Relaxed structures from a DFT study of an adatom of Ru on free-standing monolayer h-BN

They can include metastable forms and reference structures, such as a clean host or a free molecule. Learned potentials proposed many of the starting structures, and made any amorphous part.

A slab (B81N81Ru, net moment 4 μB), relaxed in HSE06:
163
Lattice="22.4557 0 0 -11.2278 19.4472 0 0 0 16" pbc="T T F"
B 2.498 -0.001 6.739
B 4.992 -0.002 6.712
B 7.486 -0.002 6.7
B 9.98 -0.002 6.697
B 12.475 -0.002 6.701
B 14.969 -0.002 6.714
B 17.462 -0.001 6.741
N 2.496 1.439 6.735
N 4.991 1.439 6.713
N 7.486 1.439 6.702
N 9.98 1.439 6.699
N 12.475 1.439 6.703
N 14.97 1.439 6.715
N 17.464 1.439 6.737
B 1.25 2.161 6.744
B 3.744 2.16 6.722
B 6.238 2.159 6.708
B 8.733 2.159 6.701
B 11.228 2.159 6.702
B 13.722 2.159 6.709
B 16.217 2.16 6.724
B 18.711 2.161 6.746
N -1.248 3.6 6.743
N 1.248 3.6 6.733
N 3.743 3.6 6.719
N 6.238 3.6 6.709
N 8.733 3.6 6.704
N 11.228 3.6 6.704
N 13.723 3.6 6.71
N 16.217 3.6 6.721
N 18.712 3.6 6.734
B -2.496 4.32 6.735
B 0.001 4.32 6.735
B 2.496 4.321 6.724
B 4.991 4.32 6.713
B 7.486 4.32 6.707
B 9.98 4.32 6.705
B 12.475 4.32 6.708
B 14.97 4.32 6.714
B 17.465 4.321 6.725
N -2.495 5.76 6.725
N 0 5.76 6.725
N 2.495 5.761 6.718
N 4.99 5.76 6.713
N 7.485 5.76 6.709
N 9.98 5.76 6.709
N 12.475 5.76 6.71
N 14.97 5.76 6.713
N 17.465 5.761 6.719
B -3.743 6.481 6.719
B -1.248 6.481 6.722
B 1.248 6.481 6.719
B 3.743 6.481 6.715
B 6.238 6.481 6.712
B 8.733 6.48 6.711
B 11.228 6.48 6.711
B 13.723 6.481 6.712
B 16.218 6.481 6.715
N -3.743 7.921 6.713
N -1.248 7.921 6.714
N 1.248 7.921 6.713
N 3.743 7.921 6.713
N 6.238 7.921 6.713
N 8.733 7.921 6.715
N 11.228 7.921 6.715
N 13.723 7.921 6.713
N 16.218 7.921 6.712
B -4.99 8.641 6.711
B -2.495 8.641 6.711
B 0 8.641 6.712
B 2.495 8.641 6.712
B 4.99 8.641 6.713
B 7.485 8.641 6.717
B 9.98 8.641 6.719
B 12.475 8.641 6.716
B 14.97 8.641 6.713
N -4.99 10.082 6.708
N -2.495 10.082 6.706
N 0 10.082 6.706
N 2.495 10.082 6.709
N 4.99 10.081 6.714
N 7.485 10.081 6.722
N 9.98 10.081 6.726
N 12.476 10.081 6.721
N 14.971 10.081 6.713
B -6.237 10.802 6.71
B -3.742 10.802 6.705
B -1.248 10.802 6.704
B 1.247 10.802 6.706
B 3.742 10.802 6.711
B 6.237 10.801 6.72
B 8.733 10.801 6.73
B 11.228 10.801 6.729
B 13.723 10.801 6.719
N -6.237 12.242 6.709
N -3.742 12.242 6.702
N -1.248 12.242 6.7
N 1.247 12.242 6.703
N 3.742 12.242 6.711
N 6.237 12.242 6.724
N 8.733 12.242 6.741
N 11.228 12.242 6.74
N 13.724 12.242 6.723
B -7.485 12.962 6.717
B -4.99 12.962 6.704
B -2.495 12.963 6.699
B 0 12.963 6.7
B 2.495 12.963 6.706
B 4.99 12.962 6.719
B 7.484 12.961 6.737
B 12.476 12.961 6.736
N -7.484 14.403 6.717
N -4.99 14.403 6.702
N -2.495 14.403 6.697
N 0 14.403 6.697
N 2.495 14.403 6.704
N 4.989 14.403 6.72
N 7.484 14.401 6.746
N 12.477 14.401 6.744
B -8.731 15.122 6.732
B -6.237 15.123 6.709
B -3.742 15.123 6.698
B -1.248 15.124 6.696
B 1.247 15.123 6.7
B 3.742 15.123 6.712
B 6.236 15.122 6.735
N -8.73 16.564 6.733
N -6.236 16.564 6.708
N -3.742 16.564 6.697
N -1.248 16.564 6.695
N 1.247 16.564 6.699
N 3.741 16.564 6.711
N 6.235 16.564 6.736
B -7.483 17.284 6.72
B -4.989 17.284 6.703
B -2.495 17.284 6.696
B 0 17.284 6.697
B 2.494 17.285 6.705
B 4.988 17.284 6.723
N -7.484 18.725 6.721
N -4.989 18.725 6.703
N -2.495 18.725 6.696
N 0 18.725 6.697
N 2.494 18.725 6.705
N 4.989 18.725 6.724
B 0.008 0.004 6.79
B 19.953 0.004 6.791
N 0.001 1.441 6.764
N 19.959 1.441 6.765
B -1.248 2.161 6.76
B 9.98 12.961 6.752
N 9.98 14.403 6.773
B 8.73 15.119 6.774
B 11.231 15.119 6.772
N 8.726 16.56 6.798
N 11.235 16.56 6.796
B -9.974 17.283 6.763
B 7.48 17.283 6.766
N -9.978 18.725 6.761
N 7.483 18.726 6.763
N 9.98 18.731 6.83
B 9.98 17.277 6.862
Ru 9.99 17.88 9.305

A slab (B81N81Ru, charge +2, net moment 2 μB), relaxed in HSE06:
163
Lattice="22.4557 0 0 -11.2278 19.4472 0 0 0 16" pbc="T T F"
B 4.997 0.002 6.944
B 7.488 0 6.904
B 9.979 0.001 6.89
B 12.475 0.002 6.9
B 14.965 0.001 6.936
N 7.486 1.441 6.909
N 9.98 1.441 6.895
N 12.474 1.441 6.906
N 14.968 1.442 6.946
B 6.241 2.163 6.926
B 8.735 2.163 6.9
B 11.227 2.16 6.899
B 13.718 2.163 6.924
N 6.239 3.602 6.924
N 8.733 3.602 6.901
N 11.227 3.602 6.901
N 13.721 3.603 6.925
B 4.996 4.325 6.937
B 7.488 4.321 6.908
B 9.979 4.323 6.898
B 12.474 4.324 6.909
B 14.965 4.324 6.942
N 2.497 5.763 6.944
N 4.991 5.763 6.922
N 7.486 5.763 6.903
N 9.98 5.763 6.898
N 12.474 5.763 6.907
N 14.968 5.764 6.928
B -3.747 6.486 6.941
B -1.248 6.487 6.938
B 1.252 6.488 6.935
B 3.747 6.484 6.922
B 6.238 6.485 6.907
B 8.734 6.484 6.898
B 11.227 6.481 6.9
B 13.72 6.484 6.912
B 16.215 6.487 6.929
N -3.744 7.924 6.916
N -1.248 7.923 6.912
N 1.248 7.924 6.911
N 3.744 7.924 6.905
N 6.238 7.923 6.9
N 8.733 7.923 6.898
N 11.228 7.923 6.9
N 13.722 7.924 6.905
N 16.217 7.924 6.912
B -4.993 8.645 6.906
B -2.495 8.646 6.903
B 0.001 8.643 6.901
B 2.495 8.645 6.9
B 4.992 8.645 6.898
B 7.486 8.642 6.898
B 9.978 8.643 6.9
B 12.476 8.644 6.903
B 14.969 8.643 6.905
N -4.99 10.084 6.894
N -2.495 10.084 6.887
N 0 10.084 6.886
N 2.495 10.084 6.888
N 4.99 10.084 6.893
N 7.485 10.083 6.901
N 9.98 10.083 6.907
N 12.475 10.083 6.906
N 14.97 10.084 6.901
B -6.237 10.805 6.896
B -3.742 10.803 6.886
B -1.249 10.805 6.88
B 1.249 10.806 6.882
B 3.743 10.803 6.888
B 6.236 10.804 6.898
B 8.734 10.803 6.909
B 11.228 10.801 6.913
B 13.721 10.804 6.906
N -6.237 12.244 6.896
N -3.742 12.245 6.88
N -1.247 12.245 6.873
N 1.248 12.245 6.876
N 3.743 12.245 6.888
N 6.238 12.244 6.906
N 8.733 12.243 6.925
N 11.228 12.243 6.929
N 13.723 12.244 6.915
B -7.484 12.962 6.91
B -4.991 12.965 6.888
B -2.494 12.966 6.874
B 0.001 12.963 6.872
B 2.494 12.965 6.881
B 4.991 12.964 6.899
B 7.485 12.96 6.923
B 9.979 12.959 6.942
B 12.477 12.961 6.932
N -7.485 14.404 6.921
N -4.99 14.406 6.892
N -2.495 14.406 6.875
N 0 14.406 6.871
N 2.496 14.406 6.883
N 4.991 14.405 6.909
N 7.485 14.403 6.944
B -8.732 15.12 6.948
B -6.236 15.125 6.91
B -3.742 15.124 6.884
B -1.249 15.127 6.873
B 1.249 15.127 6.878
B 3.742 15.124 6.898
B 6.235 15.12 6.933
N -6.238 16.566 6.92
N -3.742 16.566 6.89
N -1.247 16.567 6.878
N 1.248 16.567 6.884
N 3.743 16.567 6.907
N 6.238 16.565 6.949
B -7.481 17.284 6.949
B -4.99 17.287 6.908
B -2.493 17.288 6.885
B 0 17.285 6.882
B 2.493 17.287 6.898
B 4.988 17.286 6.933
N -4.989 18.728 6.917
N -2.495 18.727 6.891
N 0 18.727 6.889
N 2.495 18.728 6.91
B 2.508 -0.001 7.007
B 17.452 0.002 6.993
N 2.497 1.442 7.032
N 4.992 1.442 6.951
N 17.462 1.443 7.029
B 3.753 2.165 6.983
B 16.208 2.167 6.982
N -1.248 3.609 7.008
N 1.249 3.603 7.021
N 3.745 3.603 6.97
N 16.215 3.603 6.976
N 18.71 3.604 7.032
B -2.503 4.334 6.997
B 0.006 4.333 6.99
B 2.504 4.329 6.977
B 17.456 4.329 6.984
N -2.497 5.764 6.959
N 0.001 5.764 6.952
N 17.464 5.764 6.951
N 9.98 14.403 6.975
N 12.476 14.404 6.956
B 8.732 15.115 6.979
B 11.229 15.115 6.987
N -8.732 16.564 6.969
N 8.733 16.564 7.022
N 11.228 16.563 7.036
B -9.972 17.275 7.01
B 7.479 17.275 6.988
N -9.972 18.722 7.031
N -7.482 18.727 6.966
N 4.989 18.728 6.952
N 7.48 18.725 7.004
N -0.001 1.442 7.141
B -1.248 2.19 7.068
B 1.271 2.175 7.069
B 18.689 2.175 7.079
B 9.98 17.259 7.073
N 9.979 18.727 7.148
B -11.203 19.433 7.091
B 8.709 19.433 7.062
N 19.959 1.442 7.161
Ru 21.277 0.702 9.129

A slab (B81N81Ru, charge -1, net moment 3 μB), relaxed in r2SCAN+rVV10:
163
Lattice="22.4948 0 0 -11.2474 19.4811 0 0 0 16" pbc="T T F"
N 11.248 16.576 7.031
N -9.981 18.769 7.04
N 9.982 18.769 7.034
B 0 0.001 7.215
B 2.5 0 7.173
B 19.995 0.001 7.163
N 2.502 1.45 7.229
N 0 1.465 7.209
N 19.993 1.45 7.22
B -1.244 2.167 7.241
B 1.245 2.167 7.245
N 9.993 14.424 7.207
N 12.502 14.424 7.212
B -8.743 15.155 7.231
B 8.744 15.155 7.221
B 11.248 15.151 7.158
N -8.729 16.584 7.201
N 8.729 16.584 7.19
B -9.996 17.316 7.213
B -7.499 17.311 7.236
B 7.499 17.311 7.222
B 9.997 17.316 7.207
N -7.491 18.758 7.224
N 7.491 18.758 7.21
N 5 1.444 7.313
N 17.495 1.444 7.299
B 3.744 2.163 7.296
B 18.751 2.163 7.285
N -1.251 3.617 7.293
N 1.251 3.617 7.297
N 3.75 3.611 7.34
N 18.745 3.611 7.33
B -2.497 4.33 7.333
B 0 4.33 7.321
B 2.498 4.33 7.34
N 8.745 12.263 7.315
N 11.248 12.264 7.294
N 13.75 12.263 7.321
B -7.496 12.988 7.322
B 7.497 12.988 7.312
B 9.997 12.992 7.273
B 12.499 12.992 7.277
N -7.49 14.425 7.28
N 4.994 14.427 7.339
N 7.491 14.424 7.268
B -6.247 15.151 7.306
B 6.247 15.151 7.292
N -6.24 16.591 7.284
N 3.745 16.593 7.35
N 6.24 16.591 7.268
B -4.999 17.314 7.326
B 4.999 17.314 7.31
N -4.995 18.758 7.33
N 4.996 18.758 7.314
B -6.252 19.477 7.291
B 6.253 19.477 7.276
B 9.997 -0.001 7.412
B 12.498 -0.001 7.407
N 7.499 1.443 7.386
N 9.998 1.442 7.424
N 12.497 1.442 7.419
N 14.996 1.443 7.374
B 6.244 2.162 7.365
B 8.746 2.163 7.416
B 11.248 2.163 7.431
B 13.749 2.163 7.408
B 16.251 2.162 7.352
N 6.249 3.608 7.391
N 8.748 3.607 7.43
N 11.248 3.607 7.442
N 13.747 3.607 7.423
N 16.247 3.608 7.38
B 4.996 4.328 7.381
B 7.496 4.328 7.42
B 9.997 4.328 7.442
B 12.498 4.328 7.439
B 14.999 4.328 7.412
B 17.499 4.328 7.372
N -2.5 5.776 7.376
N 0 5.778 7.368
N 2.5 5.776 7.38
N 4.999 5.773 7.407
N 7.498 5.772 7.431
N 9.998 5.772 7.444
N 12.498 5.772 7.442
N 14.997 5.772 7.426
N 17.496 5.773 7.401
B -3.748 6.494 7.401
B -1.249 6.494 7.388
B 1.249 6.494 7.389
B 3.748 6.494 7.404
B 6.247 6.493 7.423
B 8.747 6.494 7.437
B 11.248 6.495 7.44
B 13.748 6.494 7.434
B 16.248 6.493 7.419
N -3.748 7.938 7.42
N -1.249 7.939 7.416
N 1.25 7.939 7.416
N 3.749 7.938 7.42
N 6.248 7.937 7.424
N 8.748 7.937 7.425
N 11.248 7.937 7.424
N 13.747 7.937 7.425
N 16.247 7.937 7.424
B -4.998 8.659 7.422
B -2.499 8.658 7.424
B 0 8.659 7.423
B 2.499 8.659 7.423
B 4.998 8.659 7.42
B 7.498 8.66 7.416
B 9.998 8.661 7.411
B 12.498 8.661 7.411
B 14.997 8.66 7.417
N -4.997 10.101 7.415
N -2.498 10.102 7.43
N 0 10.102 7.433
N 2.499 10.102 7.426
N 4.998 10.101 7.41
N 7.497 10.101 7.39
N 9.997 10.101 7.375
N 12.498 10.101 7.377
N 14.998 10.101 7.395
B -6.248 10.824 7.393
B -3.748 10.823 7.418
B -1.249 10.823 7.432
B 1.25 10.823 7.429
B 3.749 10.823 7.413
B 6.248 10.824 7.386
B 8.748 10.826 7.362
B 11.248 10.828 7.35
B 13.748 10.826 7.366
N -6.245 12.263 7.364
N -3.747 12.265 7.406
N -1.249 12.265 7.428
N 1.249 12.265 7.424
N 3.747 12.265 7.397
N 6.245 12.263 7.354
B -4.998 12.987 7.375
B -2.499 12.987 7.413
B 0 12.987 7.424
B 2.499 12.987 7.406
B 4.998 12.987 7.364
N -4.994 14.427 7.353
N -2.497 14.429 7.402
N 0 14.429 7.417
N 2.497 14.429 7.393
B -3.748 15.151 7.374
B -1.249 15.151 7.41
B 1.25 15.151 7.405
B 3.749 15.151 7.361
N -3.745 16.593 7.364
N -1.248 16.594 7.406
N 1.249 16.594 7.4
B -2.5 17.315 7.39
B 0 17.315 7.408
B 2.5 17.315 7.379
N -2.498 18.759 7.394
N 0 18.759 7.413
N 2.498 18.759 7.383
B -3.752 19.479 7.372
B 3.752 19.479 7.358
Ru 11.243 18.031 8.969

A slab (B81N81Ru, charge -1, net moment 1 μB), relaxed in r2SCAN+rVV10:
163
Lattice="22.4948 0 0 -11.2474 19.4811 0 0 0 16" pbc="T T F"
N -1.249 3.622 7.046
N -2.5 5.78 7.042
N 0.001 5.78 7.044
B -3.748 6.495 7.048
B -1.249 6.496 7.042
N -3.749 7.941 7.047
N -1.249 7.942 7.043
N 1.25 7.941 7.049
B -2.499 8.66 7.046
B 0 8.66 7.047
N -2.499 10.103 7.048
N 0 10.103 7.049
N 9.998 18.758 6.955
B 7.497 -0.002 7.079
B 9.998 -0.001 7.074
B 12.499 -0.002 7.079
N 2.5 1.444 7.13
N 5 1.442 7.099
N 7.499 1.442 7.082
N 9.998 1.442 7.077
N 12.497 1.442 7.081
N 14.996 1.442 7.097
N 17.496 1.444 7.126
N 0.001 1.463 7.123
N 19.995 1.464 7.118
B -1.25 2.17 7.09
B 1.24 2.164 7.111
B 3.741 2.16 7.107
B 6.244 2.162 7.088
B 8.747 2.163 7.079
B 11.249 2.163 7.078
B 13.751 2.162 7.087
B 16.255 2.16 7.104
B 18.756 2.164 7.105
N 1.251 3.616 7.073
N 3.749 3.609 7.088
N 6.248 3.607 7.084
N 8.748 3.607 7.078
N 11.248 3.607 7.077
N 13.747 3.607 7.081
N 16.247 3.609 7.084
N 18.745 3.616 7.068
B -2.498 4.332 7.051
B -0.001 4.332 7.054
B 2.496 4.328 7.074
B 4.995 4.327 7.081
B 7.496 4.327 7.078
B 9.998 4.328 7.076
B 12.5 4.328 7.077
B 15.001 4.327 7.078
B 17.5 4.329 7.069
N 2.5 5.776 7.061
N 4.999 5.773 7.071
N 7.498 5.772 7.073
N 9.998 5.772 7.073
N 12.498 5.772 7.071
N 14.997 5.773 7.067
N 17.496 5.776 7.056
B 1.249 6.495 7.051
B 3.748 6.493 7.064
B 6.247 6.493 7.07
B 8.748 6.494 7.072
B 11.248 6.494 7.071
B 13.749 6.493 7.067
B 16.248 6.494 7.06
N 3.749 7.938 7.059
N 6.248 7.936 7.065
N 8.748 7.936 7.069
N 11.248 7.936 7.067
N 13.748 7.936 7.062
N 16.247 7.938 7.055
B -4.998 8.659 7.051
B 2.499 8.659 7.054
B 4.998 8.659 7.061
B 7.498 8.659 7.066
B 9.998 8.66 7.068
B 12.498 8.659 7.064
B 14.998 8.659 7.058
N -4.997 10.102 7.051
N 2.499 10.102 7.054
N 4.998 10.1 7.06
N 7.498 10.1 7.065
N 9.998 10.1 7.068
N 12.498 10.1 7.062
N 14.998 10.1 7.056
B -6.247 10.823 7.053
B -3.748 10.823 7.05
B -1.249 10.824 7.05
B 1.25 10.823 7.053
B 3.749 10.823 7.057
B 6.248 10.824 7.063
B 8.748 10.827 7.069
B 11.248 10.827 7.067
B 13.748 10.824 7.059
N -6.245 12.264 7.053
N -3.747 12.265 7.052
N -1.249 12.266 7.053
N 1.248 12.265 7.055
N 3.746 12.264 7.058
N 6.245 12.263 7.064
N 8.747 12.264 7.075
N 11.249 12.264 7.072
N 13.751 12.263 7.058
B -7.497 12.987 7.057
B -4.998 12.987 7.054
B -2.499 12.987 7.055
B 0 12.987 7.056
B 2.499 12.987 7.058
B 4.998 12.988 7.063
B 7.497 12.99 7.073
B 9.998 12.995 7.083
B 12.499 12.99 7.067
N -7.492 14.426 7.059
N -4.995 14.428 7.057
N -2.498 14.429 7.058
N -0.001 14.429 7.059
N 2.496 14.428 7.061
N 4.993 14.426 7.066
N 7.492 14.424 7.08
N 9.998 14.427 7.102
N 12.504 14.424 7.073
B -8.746 15.151 7.07
B -6.247 15.151 7.062
B -3.748 15.151 7.06
B -1.249 15.151 7.061
B 1.25 15.151 7.063
B 3.748 15.151 7.067
B 6.248 15.152 7.078
B 8.745 15.16 7.107
B 11.251 15.16 7.102
N -8.737 16.588 7.08
N -6.242 16.592 7.071
N -3.746 16.593 7.066
N -1.249 16.594 7.065
N 1.247 16.593 7.068
N 3.744 16.592 7.075
N 6.239 16.589 7.087
N 8.734 16.581 7.136
N 11.263 16.581 7.129
B -9.997 17.312 7.123
B -7.498 17.314 7.086
B -4.999 17.315 7.073
B -2.499 17.316 7.068
B 0 17.316 7.069
B 2.5 17.315 7.076
B 5 17.315 7.091
B 7.499 17.313 7.129
N -7.492 18.756 7.104
N -4.996 18.758 7.081
N -2.498 18.758 7.073
N -0.001 18.758 7.073
N 2.497 18.758 7.082
N 4.993 18.757 7.105
B -8.756 19.473 7.137
B -6.252 19.478 7.095
B 3.753 19.478 7.095
B 6.257 19.474 7.136
N -9.984 18.751 7.162
N 7.485 18.752 7.164
B 20.008 -0.001 7.26
B 22.483 -0.002 7.258
B 9.999 17.328 7.266
Ru 9.986 18.734 9.045

A slab (B81N81Ru, charge -1, net moment 3 μB), relaxed in r2SCAN+rVV10:
163
Lattice="22.4948 0 0 -11.2474 19.4811 0 0 0 16" pbc="T T F"
B 7.498 -0.001 6.944
B 9.998 -0.001 6.933
N 9.998 1.443 6.946
B -1.249 6.495 6.948
N -3.749 7.94 6.924
N -1.25 7.94 6.919
N 1.25 7.94 6.924
N 3.749 7.938 6.939
N 13.747 7.937 6.946
N 16.247 7.938 6.933
B -4.998 8.659 6.918
B -2.499 8.659 6.909
B 0 8.659 6.91
B 2.499 8.659 6.924
B 4.998 8.659 6.944
B 14.997 8.659 6.934
N -4.998 10.102 6.898
N -2.499 10.103 6.886
N 0 10.103 6.889
N 2.499 10.102 6.909
N 4.998 10.101 6.938
N 14.998 10.101 6.923
B -6.248 10.823 6.906
B -3.749 10.823 6.885
B -1.25 10.823 6.881
B 1.25 10.823 6.895
B 3.749 10.823 6.924
B 13.748 10.824 6.94
N -6.246 12.264 6.898
N -3.748 12.265 6.873
N -1.25 12.266 6.871
N 1.249 12.265 6.89
N 3.747 12.264 6.925
N 13.75 12.264 6.941
B -7.497 12.988 6.92
B -4.998 12.987 6.884
B -2.499 12.987 6.871
B 0 12.987 6.881
B 2.499 12.987 6.91
N -7.493 14.427 6.922
N -4.996 14.429 6.886
N -2.498 14.429 6.873
N -0.001 14.429 6.885
N 2.496 14.428 6.917
B -6.248 15.152 6.909
B -3.749 15.151 6.884
B -1.25 15.152 6.883
B 1.249 15.151 6.907
B 3.748 15.151 6.946
N -6.243 16.592 6.924
N -3.747 16.594 6.898
N -1.25 16.594 6.896
N 1.247 16.593 6.919
B -4.999 17.316 6.922
B -2.499 17.316 6.905
B 0 17.316 6.915
B 2.499 17.315 6.947
N -4.995 18.758 6.946
N -2.498 18.759 6.924
N -0.001 18.759 6.929
B 12.498 -0.001 6.95
N 5.001 1.443 7
N 7.499 1.443 6.961
N 12.497 1.443 6.959
N 14.995 1.443 6.998
B 3.743 2.161 7.025
B 6.246 2.163 6.983
B 8.747 2.163 6.956
B 11.249 2.163 6.954
B 13.75 2.163 6.978
B 16.253 2.161 7.021
N -1.249 3.618 7.005
N 1.251 3.615 7.013
N 3.75 3.609 7.009
N 6.249 3.608 6.984
N 8.748 3.607 6.962
N 11.248 3.607 6.958
N 13.747 3.608 6.975
N 16.246 3.609 7.002
N 18.745 3.615 7.013
B -2.498 4.33 6.997
B -0.001 4.33 6.995
B 2.497 4.329 6.999
B 4.996 4.327 6.989
B 7.497 4.328 6.97
B 9.998 4.328 6.959
B 12.499 4.328 6.963
B 15 4.327 6.981
B 17.499 4.329 6.996
N -2.5 5.778 6.965
N 0.001 5.778 6.962
N 2.5 5.776 6.968
N 4.999 5.773 6.971
N 7.499 5.772 6.965
N 9.998 5.772 6.959
N 12.497 5.772 6.958
N 14.997 5.773 6.963
N 17.496 5.776 6.967
B -3.748 6.494 6.953
B 1.249 6.494 6.952
B 3.748 6.494 6.96
B 6.247 6.493 6.963
B 8.748 6.494 6.962
B 11.248 6.494 6.958
B 13.748 6.493 6.956
B 16.248 6.494 6.955
N 6.249 7.937 6.954
N 8.748 7.937 6.962
N 11.248 7.937 6.959
B 7.498 8.66 6.961
B 9.998 8.66 6.966
B 12.498 8.66 6.953
N 7.498 10.101 6.965
N 9.998 10.101 6.976
N 12.498 10.101 6.955
B 6.248 10.824 6.957
B 8.748 10.827 6.981
B 11.248 10.827 6.975
N 6.246 12.264 6.965
N 8.747 12.265 6.998
N 11.249 12.265 6.99
B 4.998 12.988 6.951
B 7.497 12.99 6.991
B 9.998 12.995 7.014
B 12.498 12.99 6.973
N 4.994 14.427 6.96
N 7.493 14.426 7.004
N 9.998 14.428 7.042
N 12.503 14.426 6.982
B -8.747 15.152 6.959
B 6.247 15.152 6.989
B 8.745 15.158 7.043
B 11.251 15.159 7.033
N -8.739 16.59 6.97
N 3.744 16.592 6.958
N 6.24 16.59 6.996
B -9.995 17.315 7.033
B -7.498 17.315 6.962
B 4.999 17.315 6.989
B 7.496 17.315 7.047
N -7.491 18.757 6.989
N 2.496 18.758 6.961
N 4.992 18.757 7.006
N 9.998 18.76 6.959
B -8.752 19.475 7.04
B -6.25 19.479 6.98
B 3.751 19.479 6.99
B 6.253 19.475 7.05
N 2.502 1.444 7.052
N 17.494 1.444 7.054
N 0.002 1.46 7.079
N 19.994 1.46 7.081
B -1.25 2.167 7.055
B 1.243 2.164 7.053
B 18.753 2.164 7.054
N 8.734 16.585 7.071
N 11.262 16.585 7.063
N -9.981 18.752 7.067
N 7.483 18.753 7.076
B 0.002 0 7.198
B 19.995 0 7.201
B 9.998 17.315 7.194
Ru 10.007 18.755 9.129

A slab (B81N81Ru, charge -1, net moment 3 μB), relaxed in HSE06:
163
Lattice="22.4557 0 0 -11.2278 19.4472 0 0 0 16" pbc="T T F"
N 11.228 16.549 7.033
N -9.966 18.736 7.034
N 9.966 18.735 7.035
B 2.496 0.001 7.118
B 19.96 0 7.119
N 2.498 1.448 7.146
N 19.958 1.447 7.147
N 9.976 14.399 7.145
N 12.48 14.399 7.145
B 11.228 15.124 7.116
N -7.478 18.726 7.148
N 7.478 18.726 7.149
B 0 0 7.202
B 9.98 -0.001 7.23
B 12.476 -0.001 7.23
B 14.972 -0.002 7.211
N 4.992 1.441 7.179
N 7.486 1.44 7.211
N 9.981 1.44 7.228
N 12.475 1.44 7.227
N 14.97 1.44 7.21
N 17.464 1.441 7.178
N 0 1.46 7.168
B -1.242 2.162 7.167
B 1.243 2.162 7.166
B 3.738 2.16 7.174
B 6.234 2.159 7.2
B 8.731 2.159 7.221
B 11.228 2.16 7.229
B 13.725 2.159 7.221
B 16.222 2.159 7.2
B 18.718 2.16 7.174
N -1.249 3.61 7.18
N 1.249 3.61 7.179
N 3.744 3.605 7.191
N 6.238 3.602 7.208
N 8.733 3.601 7.222
N 11.228 3.601 7.227
N 13.723 3.601 7.222
N 16.218 3.602 7.208
N 18.712 3.605 7.192
B -2.493 4.323 7.195
B 0 4.323 7.192
B 2.493 4.323 7.194
B 4.988 4.321 7.206
B 7.483 4.321 7.218
B 9.98 4.321 7.226
B 12.476 4.321 7.226
B 14.972 4.321 7.219
B 17.468 4.321 7.207
N -2.495 5.767 7.212
N 0 5.768 7.211
N 2.496 5.767 7.211
N 4.99 5.764 7.217
N 7.485 5.762 7.222
N 9.98 5.762 7.224
N 12.475 5.762 7.225
N 14.971 5.762 7.223
N 17.465 5.764 7.219
B -3.742 6.483 7.223
B -1.247 6.483 7.221
B 1.247 6.483 7.22
B 3.742 6.483 7.221
B 6.236 6.482 7.223
B 8.732 6.483 7.223
B 11.228 6.483 7.223
B 13.724 6.483 7.224
B 16.219 6.482 7.224
N -3.742 7.924 7.234
N -1.247 7.926 7.236
N 1.247 7.926 7.235
N 3.742 7.925 7.232
N 6.237 7.923 7.227
N 8.732 7.923 7.22
N 11.228 7.923 7.217
N 13.723 7.923 7.221
N 16.219 7.923 7.228
B -4.989 8.644 7.233
B -2.495 8.644 7.241
B 0 8.644 7.243
B 2.495 8.644 7.239
B 4.989 8.644 7.232
B 7.485 8.644 7.222
B 9.98 8.645 7.214
B 12.476 8.645 7.215
B 14.971 8.644 7.223
N -4.988 10.083 7.234
N -2.494 10.084 7.248
N 2.494 10.084 7.247
N 4.989 10.083 7.233
N 7.484 10.083 7.216
N 9.98 10.083 7.203
N 12.476 10.083 7.203
N 14.972 10.083 7.217
B -6.237 10.804 7.222
B -3.742 10.804 7.241
B 3.742 10.804 7.241
B 6.237 10.804 7.222
B 8.732 10.806 7.203
B 11.228 10.808 7.194
B 13.724 10.806 7.204
N -6.234 12.242 7.213
N -3.74 12.243 7.238
N 3.74 12.243 7.239
N 6.234 12.242 7.213
N 8.73 12.242 7.189
N 11.228 12.242 7.173
N 13.726 12.242 7.189
B -7.483 12.966 7.194
B -4.989 12.964 7.222
B -2.494 12.964 7.245
B 2.494 12.964 7.246
B 4.989 12.964 7.223
B 7.484 12.966 7.194
B 9.979 12.969 7.171
B 12.477 12.969 7.171
N -7.478 14.4 7.18
N -4.985 14.402 7.214
N -2.493 14.404 7.239
N 0 14.404 7.25
N 2.493 14.404 7.241
N 4.985 14.402 7.215
N 7.478 14.4 7.18
B -8.729 15.129 7.167
B -6.236 15.125 7.194
B -3.742 15.125 7.224
B -1.247 15.125 7.244
B 1.247 15.125 7.244
B 3.742 15.125 7.225
B 6.236 15.125 7.194
B 8.729 15.129 7.167
N -8.715 16.556 7.17
N -6.229 16.562 7.183
N -3.738 16.564 7.217
N -1.246 16.565 7.238
N 1.246 16.565 7.239
N 3.738 16.564 7.218
N 6.229 16.562 7.183
N 8.716 16.556 7.17
B -9.981 17.286 7.205
B -7.486 17.281 7.169
B -4.99 17.284 7.199
B -2.495 17.285 7.227
B 0 17.285 7.238
B 2.495 17.285 7.228
B 4.99 17.284 7.199
B 7.486 17.281 7.169
B 9.981 17.286 7.204
N -4.986 18.726 7.195
N -2.493 18.726 7.224
N 0 18.726 7.234
N 2.493 18.726 7.224
N 4.986 18.726 7.195
B -6.241 19.444 7.176
B -3.744 19.445 7.211
B 6.241 19.444 7.176
N 0 10.085 7.253
B -1.247 10.804 7.253
B 1.247 10.804 7.253
N -1.247 12.244 7.254
N 1.247 12.244 7.254
B 0 12.964 7.254
Ru 11.229 18.003 8.967
